Relaxed structures from a DFT study of an N vacancy near the interface of Al2O3 on GaN(0001)

They can include metastable forms and reference structures, such as a clean host or a free molecule. Learned potentials proposed many of the starting structures, and made any amorphous part.

A periodic cell (Al104Ga150H8N149O158, charge +2, net moment 1 μB), relaxed in HSE06:
569
Lattice="11.037 11.47 0 -11.92 11.47 0 -0.3313 -0.3754 23.6772" pbc="T T T"
N -3.615 5.494 0.041
N 0.793 10.085 0.048
N -4.059 16.974 0.04
N 0.363 21.562 0.044
N 2.536 4.017 0.062
N -0.52 4.786 0.124
N -3.173 13.931 0.119
N 8.3 13.924 0.117
N 2.082 15.473 0.081
N -0.966 16.26 0.132
N 0.344 1.694 0.195
N 4.746 6.271 0.182
N -4.514 8.555 0.15
N 6.962 8.557 0.152
N -7.571 9.361 0.193
N 3.896 9.36 0.178
N -5.376 11.645 0.241
N 6.096 11.64 0.232
N -0.108 13.158 0.202
N 4.31 17.733 0.167
N 1.68 7.065 0.268
N -1.44 7.831 0.312
N -2.326 10.892 0.292
N 9.166 10.9 0.267
N 1.244 18.532 0.256
N -1.87 19.309 0.283
Ga -8.923 10.633 0.745
Ga 2.542 10.624 0.743
Ga -6.749 12.96 0.68
Ga 4.713 12.95 0.666
Ga -9.753 13.676 0.693
Ga 1.713 13.664 0.706
Ga -4.558 15.213 0.676
Ga 6.911 15.209 0.674
Ga 3.87 15.937 0.747
Ga -1 3.012 0.771
Ga 1.228 5.243 0.801
Ga -1.903 6 0.807
Ga -4.92 6.75 0.77
Ga 3.475 7.576 0.828
Ga 0.337 8.357 0.846
Ga -5.806 9.829 0.829
Ga 5.66 9.827 0.819
Ga -0.514 11.337 0.804
Ga 7.858 12.197 0.848
Ga -1.443 14.483 0.78
Ga -7.605 15.943 0.755
Ga 0.785 16.714 0.805
Ga -2.344 17.481 0.801
Ga -5.364 18.224 0.774
Ga 3.043 19.039 0.82
Ga -0.095 19.829 0.834
Ga -0.946 22.814 0.798
Ga -2.798 9.088 0.894
Ga 8.687 9.092 0.871
Ga -3.617 12.206 0.859
N 2.114 2.209 2.67
N -0.976 2.976 2.723
N 4.306 4.493 2.72
N 1.228 5.264 2.749
N -4.948 6.787 2.733
N 6.529 6.789 2.736
N -8.935 10.628 2.71
N 2.537 10.623 2.711
N -0.528 11.376 2.748
N 10.955 11.379 2.74
N -6.733 12.918 2.67
N 4.74 12.914 2.659
N 1.667 13.674 2.676
N -1.42 14.447 2.731
N -4.524 15.203 2.68
N 6.952 15.201 2.675
N 3.863 15.961 2.71
N 0.784 16.735 2.746
N -1.868 6.014 2.76
N 3.434 7.565 2.768
N 0.349 8.331 2.783
N -2.758 9.093 2.818
N 8.722 9.095 2.796
N -5.829 9.856 2.765
N 5.644 9.856 2.759
N -3.632 12.166 2.786
N 7.846 12.164 2.775
N -2.31 17.489 2.752
N 2.996 19.032 2.756
N -0.088 19.803 2.768
Ga -8.487 12.413 3.34
Ga 2.987 12.409 3.336
Ga -6.279 14.69 3.336
Ga 5.196 14.687 3.327
Ga 0.355 1.703 3.356
Ga 2.549 3.979 3.363
Ga -0.538 4.751 3.388
Ga -3.64 5.5 3.364
Ga 4.762 6.275 3.36
Ga 1.669 7.045 3.397
Ga -1.427 7.802 3.395
Ga -4.525 8.568 3.409
Ga 6.956 8.571 3.397
Ga -7.607 9.356 3.367
Ga 3.866 9.361 3.37
Ga 0.792 10.115 3.403
Ga -2.303 10.886 3.404
Ga 9.179 10.884 3.389
Ga -5.412 11.657 3.368
Ga 6.063 11.657 3.357
Ga -0.092 13.17 3.361
Ga -3.195 13.958 3.377
Ga 8.285 13.958 3.365
Ga 2.105 15.449 3.359
Ga -0.981 16.225 3.389
Ga -4.08 16.972 3.362
Ga 4.321 17.742 3.356
Ga 1.231 18.514 3.39
Ga -1.865 19.276 3.383
Ga 0.356 21.584 3.395
N 0.346 1.697 5.322
N -2.737 2.475 5.326
N 2.536 3.986 5.331
N -0.536 4.751 5.349
N -3.629 5.516 5.322
N 4.755 6.288 5.322
N 6.963 8.585 5.344
N -7.611 9.351 5.32
N 3.863 9.359 5.328
N 9.181 10.876 5.338
N -5.405 11.65 5.319
N 6.074 11.654 5.311
N -8.499 12.411 5.305
N 2.976 12.408 5.298
N -0.101 13.163 5.321
N -3.187 13.94 5.337
N -6.282 14.698 5.303
N 5.199 14.696 5.29
N 2.094 15.454 5.32
N -0.983 16.22 5.346
N -4.076 16.986 5.32
N 4.317 17.757 5.313
N 1.221 18.508 5.338
N -1.864 19.275 5.335
N 0.341 21.573 5.34
N 1.66 7.043 5.358
N -1.422 7.803 5.353
N -4.515 8.584 5.354
N 0.777 10.107 5.351
N -2.3 10.88 5.356
Ga 4.311 4.497 5.934
Ga 6.529 6.795 5.949
Ga 3.434 7.57 5.94
Ga 5.636 9.871 5.945
Ga 7.849 12.154 5.941
Ga -6.733 12.916 5.943
Ga 4.739 12.921 5.933
Ga 6.959 15.207 5.949
Ga 3.869 15.968 5.923
Ga 2.987 19.032 5.946
Ga -0.092 -0.087 5.974
Ga 2.101 2.203 5.976
Ga -0.972 2.967 5.981
Ga 1.219 5.257 5.983
Ga -1.87 6.018 5.979
Ga -4.952 6.792 5.953
Ga 0.334 8.326 5.978
Ga -2.74 9.09 5.978
Ga 8.741 9.088 5.966
Ga -5.846 9.868 5.957
Ga -8.931 10.625 5.955
Ga 2.538 10.635 5.965
Ga -0.537 11.389 5.992
Ga -3.639 12.15 5.966
Ga 1.656 13.673 5.967
Ga -1.417 14.434 5.979
Ga -4.518 15.209 5.956
Ga 0.778 16.73 5.986
Ga -2.314 17.495 5.968
Ga -0.102 19.783 5.972
N -4.074 3.738 7.904
N 4.299 4.511 7.892
N -1.864 6.01 7.944
N -4.941 6.81 7.902
N 6.527 6.812 7.903
N -8.06 7.564 7.899
N 3.423 7.579 7.913
N -2.719 9.085 7.934
N -5.848 9.881 7.908
N 5.63 9.882 7.899
N -8.94 10.623 7.903
N 2.52 10.634 7.918
N -12.005 11.368 7.932
N -3.64 12.136 7.925
N 7.859 12.147 7.894
N -6.745 12.919 7.893
N 4.724 12.922 7.881
N 1.643 13.671 7.931
N -1.411 14.422 7.945
N -4.518 15.211 7.913
N 3.863 15.977 7.872
N -2.325 17.492 7.926
N -0.106 19.768 7.925
N -3.169 20.552 7.923
N 2.09 2.211 7.952
N -0.957 2.968 7.956
N 1.212 5.271 7.982
N 0.339 8.314 7.954
N -0.525 11.375 7.954
N 0.764 16.729 7.963
Ga -2.745 2.457 8.529
Ga -6.717 6.293 8.488
Ga 4.762 6.298 8.486
Ga 1.672 7.062 8.487
Ga -4.51 8.614 8.518
Ga 6.968 8.612 8.513
Ga -7.613 9.35 8.524
Ga 3.859 9.384 8.512
Ga 6.077 11.685 8.508
Ga -8.494 12.393 8.55
Ga -3.19 13.92 8.537
Ga -6.293 14.695 8.505
Ga 5.182 14.701 8.499
Ga 2.117 15.448 8.537
Ga 0.333 1.658 8.605
Ga 2.555 3.995 8.561
Ga -0.562 4.752 8.623
Ga -3.642 5.523 8.559
Ga -1.425 7.785 8.589
Ga -10.687 10.069 8.558
Ga 0.781 10.091 8.606
Ga -2.295 10.878 8.576
Ga 9.18 10.871 8.555
Ga -5.419 11.667 8.567
Ga 2.972 12.411 8.566
Ga -0.101 13.142 8.626
Ga -1.025 16.218 8.579
Ga -4.087 16.999 8.56
Ga 1.226 18.523 8.576
Ga -1.86 19.259 8.588
N -6.701 6.305 10.415
N 4.742 6.324 10.424
N 6.066 11.742 10.445
N -6.306 14.711 10.442
N 5.173 14.712 10.435
N -2.739 2.464 10.467
N 2.572 4.012 10.55
N -3.666 5.525 10.524
N -1.399 7.742 10.549
N -4.499 8.665 10.454
N 6.954 8.66 10.459
N -7.619 9.351 10.464
N 3.839 9.407 10.459
N -10.663 9.997 10.501
N -2.273 10.881 10.525
N 9.188 10.866 10.508
N -5.459 11.719 10.533
N -8.522 12.387 10.509
N 2.949 12.406 10.525
N -3.191 13.922 10.476
N 2.141 15.443 10.501
N -4.136 17.008 10.534
N 0.323 1.605 10.612
N -0.571 4.749 10.644
O 1.715 7.087 10.553
N 0.795 10.008 10.578
N -0.105 13.104 10.631
N -1.064 16.216 10.561
N 1.242 18.498 10.567
N -1.864 19.231 10.554
Ga -4.102 3.712 11.043
Ga 5.629 9.977 11.008
Ga -4.536 15.182 11.045
Ga 0.767 16.686 11.005
Ga 2.104 2.193 11.101
Ga -1.013 2.908 11.149
Ga 4.376 4.546 11.071
Ga -4.973 6.864 11.068
Ga 6.488 6.872 11.084
Ga -7.997 7.569 11.086
Ga 3.554 7.652 11.087
Ga -2.722 9.108 11.092
Ga 8.743 9.096 11.1
Ga -5.863 9.913 11.088
Ga -8.939 10.585 11.133
Ga 4.713 12.966 11.128
Ga -1.459 14.398 11.143
Ga 3.917 16.018 11.062
Ga 2.52 10.639 11.198
Ga -3.651 12.141 11.174
Ga 7.842 12.151 11.157
Ga -6.807 12.988 11.179
Ga 1.669 13.688 11.206
Ga -0.964 22.67 11.209
Ga 1.216 5.201 11.269
Ga -1.957 6.018 11.297
Ga 0.285 8.287 11.302
Ga -0.53 11.277 11.294
Ga -2.401 17.495 11.274
Ga -0.11 19.717 11.271
H -3.598 12.09 12.712
H 7.876 12.115 12.704
O -4.902 7.377 12.832
O 5.324 10.217 12.816
O 0.66 16.466 12.837
O 6.464 7.394 12.879
O -7.601 7.455 12.889
O 3.944 7.65 12.896
O -2.418 8.948 12.918
O -6.206 9.971 12.898
O -4.619 14.788 12.861
O 6.835 14.779 12.856
O 4.281 16.147 12.925
O -7.041 16.285 12.894
O -2.972 20.382 12.94
O -0.679 21.862 12.922
O 1.892 2.384 12.952
O -8.945 10.771 13.017
O 4.428 13.178 12.969
O -7.276 13.502 12.974
O -1.123 2.826 13.084
O -2.472 6.128 13.127
O -0.278 10.692 13.086
O 2.515 10.862 13.062
O 1.408 13.92 13.059
O -1.538 14.459 13.083
O -2.953 17.584 13.133
O 0.242 7.857 13.158
O -0.25 19.247 13.184
Al -3.349 7.659 13.671
Al 5.294 8.676 13.715
Al 5.136 14.675 13.748
Al -3.875 19.076 13.691
Al 4.149 6.137 13.798
Al -6.199 8.352 13.81
Al -6.278 14.799 13.762
Al 0.052 15.039 13.784
Al 0.424 2.482 13.94
Al -2.811 2.875 13.893
Al 4.123 11.214 13.888
Al -3.209 14.354 13.897
Al 3.593 17.489 13.918
Al 0.408 17.8 13.948
Al -7.39 10.845 14.002
Al -1.446 20.564 14.035
Al -0.948 9.208 14.078
Al -10.407 10.991 14.109
Al 0.826 6.619 14.295
Al 1.118 11.079 14.291
Al -8.812 13.736 14.298
O 2.499 6.059 14.446
O 0.208 0.811 14.482
Al 2.338 13.853 14.586
O -0.243 5.257 14.699
O -3.247 12.781 14.746
O 8.214 12.817 14.848
O -0.747 16.684 14.82
O 1.993 17.632 14.777
Al -2.052 5.72 14.868
O -4.524 8.606 14.854
O 6.856 8.601 14.874
O 4.285 9.571 14.923
Al -2.587 17.208 14.903
O -6.364 6.802 15.045
O -7.254 9.366 15
O -6.374 11.931 14.977
O -7.731 15.003 14.983
O 3.68 14.98 15.01
O -2.504 4.034 15.13
O -1.839 7.626 15.079
O 5.129 12 15.099
O -8.817 12.095 15.115
O -2.306 19.098 15.09
O 0.702 9.551 15.188
O -2.043 10.235 15.222
O 9.422 10.249 15.21
O 0.004 12.207 15.191
O 2.67 12.187 15.171
O -5.22 14.421 15.212
O 6.236 14.457 15.219
O -2.964 15.501 15.172
O 1.487 2.854 15.331
Al 9.714 11.972 15.32
O 0.225 21.172 15.26
O 4.771 6.688 15.37
Al -1.761 11.955 15.365
O 0.871 14.592 15.374
Al -4.883 12.617 15.581
O -4.479 17.423 15.578
O -3.876 5.97 15.75
Al 6.603 12.671 15.663
Al -3.534 9.638 15.931
Al 7.936 9.614 15.935
Al -4.981 7.309 16.133
Al 2.93 6.581 16.158
O 0.952 6.808 16.223
Al 6.425 7.302 16.157
Al -3.991 4.24 16.274
Al -4.466 15.691 16.283
Al 0.062 5.245 16.484
O -4.224 11.093 16.547
Al -7.401 12.291 16.5
Al 1.951 17.934 16.528
Al 4.149 9.284 16.623
O 7.227 11.056 16.566
Al 4.104 12.348 16.552
Al -0.644 16.498 16.628
O -0.847 1.575 16.689
Al -7.432 9.129 16.695
Al 0.166 13.412 16.655
Al -7.595 15.409 16.701
Al 3.923 15.422 16.734
O -8.939 8.203 16.845
O 2.756 8.242 16.765
Al 1.018 8.84 16.785
O -1.595 12.891 16.834
Al 0.858 2.245 16.867
O -1.536 5.841 16.932
O -2.237 17.29 16.918
O 0.281 17.903 16.917
Al 0.533 20.618 16.896
Al -1.912 7.584 17.015
Al -2.302 19.073 17.041
O -3.526 8.297 17.088
O -3.956 19.714 17.056
O -5.773 12.891 17.191
O 3.168 5.218 17.297
O -6.171 8.018 17.349
O 5.769 12.951 17.275
O -8.12 13.816 17.297
O 3.387 13.836 17.305
O 5.369 8.162 17.368
O -0.68 8.788 17.415
O -6.011 15.976 17.351
O 5.506 15.967 17.371
O 2.805 16.672 17.41
O -1.15 20.375 17.43
O 0.312 3.83 17.503
O -7.493 10.739 17.463
O 4.028 10.81 17.507
O -0.496 14.993 17.511
O -2.872 3.82 17.704
O -3.419 15.286 17.764
Al -1.863 2.422 17.907
Al -2.342 13.933 18.019
Al -4.762 11.834 18.073
Al 6.728 11.805 18.091
O 1.095 12.847 18.096
O -10.342 12.926 18.262
O 1.529 9.771 18.402
O -9.914 9.876 18.479
O 8.178 12.598 18.596
Al -2.375 5.324 18.694
O -3.412 12.652 18.745
Al -2.869 16.823 18.694
O -1.837 7.145 18.979
Al -1.153 9.358 19.043
Al -8.555 13.798 19.034
Al 2.843 13.782 18.989
O -2.22 18.675 18.969
Al -6.403 7.663 19.074
Al 5.058 7.715 19.063
Al 1.123 11.399 19.141
Al -1.618 20.799 19.114
O -5.541 10.775 19.242
O -0.612 11.051 19.242
Al -6.032 16.12 19.18
Al 5.457 16.091 19.206
Al 2.9 5.379 19.288
O 4.624 6.028 19.324
O 1.581 6.657 19.311
O -2.758 10.11 19.35
O 5.943 10.806 19.297
Al -10.34 11.45 19.266
O 1.678 15.143 19.34
O -1.038 22.517 19.294
O -0.852 2.242 19.364
Al 0.36 3.546 19.421
O 2.198 3.713 19.392
O -6.822 5.996 19.42
O -7.729 8.806 19.406
O 8.711 10.121 19.365
Al -7.352 10.637 19.375
Al 4.116 10.659 19.404
Al -0.143 14.947 19.398
O -1.215 16.434 19.421
Al 2.494 16.776 19.381
O -0.782 4.948 19.52
O 3.73 8.828 19.452
O -1.356 13.668 19.508
O 1.245 18.108 19.456
Al 1.907 8.452 19.626
O -8.471 12.059 19.629
O 2.942 12.051 19.598
Al 1.508 19.91 19.646
O -3.92 5.145 19.688
Al -2.047 11.976 19.677
Al 9.472 12.007 19.664
O -7.059 14.734 19.675
O 4.355 14.738 19.678
O -4.394 16.682 19.696
Al -0.267 6.685 19.84
Al -0.634 18.131 19.795
O -4.976 8.087 19.936
O 6.489 8.099 19.945
Al -4.328 9.666 19.854
Al 7.146 9.672 19.877
O 0.065 8.505 20.076
O -0.321 19.966 20.058
O 1.136 11.144 21.11
O -10.315 11.191 21.15
O 0.548 3.628 21.313
O 3.026 5.209 21.277
O -7.479 10.603 21.336
O 3.967 10.619 21.339
O 6.298 13.565 21.33
O 0.09 15.114 21.311
O 2.613 16.591 21.301
O -2.59 12.097 21.41
O 8.896 12.13 21.374
O -5.171 13.574 21.362
O 2.012 8.609 21.452
O -9.435 8.651 21.464
O 2.943 13.742 21.537
O -8.498 13.773 21.529
O 5.372 16.239 21.522
O -6.128 16.27 21.526
O -1.143 17.79 21.538
O -2.507 3.848 21.592
Al -3.869 5.121 21.644
O -0.702 6.336 21.581
O -4.216 9.745 21.624
O 7.274 9.75 21.639
Al -6.657 14.428 21.567
Al 4.797 14.407 21.555
O -2.955 15.339 21.585
O -3.46 6.91 21.725
O -6.648 7.635 21.737
O 4.827 7.643 21.739
Al -8.72 11.928 21.686
Al 2.696 11.913 21.676
Al -4.322 16.608 21.653
O -3.896 18.396 21.722
O -1.865 20.743 21.734
Al 2.261 3.681 21.838
O -1.447 9.263 21.783
Al 0.461 9.576 21.776
Al 0.053 21.063 21.783
Al -0.868 4.528 21.914
Al -4.845 8.065 21.889
Al 6.631 8.07 21.897
Al -3.559 13.609 21.909
Al 7.9 13.614 21.917
Al 1.79 15.109 21.871
Al -1.315 16 21.932
Al 4.464 5.909 22.003
Al -7.811 8.993 22.02
Al 3.639 8.988 21.994
Al 4.043 17.357 21.982
Al 8.79 10.493 22.124
Al -2.286 19.002 22.135
Al -1.864 7.534 22.168
Al -2.709 10.478 22.151
H -0.008 1.302 22.854
H 1.347 6.722 22.927
H -5.671 11.238 22.899
H 5.8 11.232 22.891
H -0.468 12.763 22.86
H 0.91 18.181 22.915
N 4.816 14.332 23.643
N -8.814 11.99 23.652
N 2.641 11.98 23.651
N -6.654 14.344 23.657
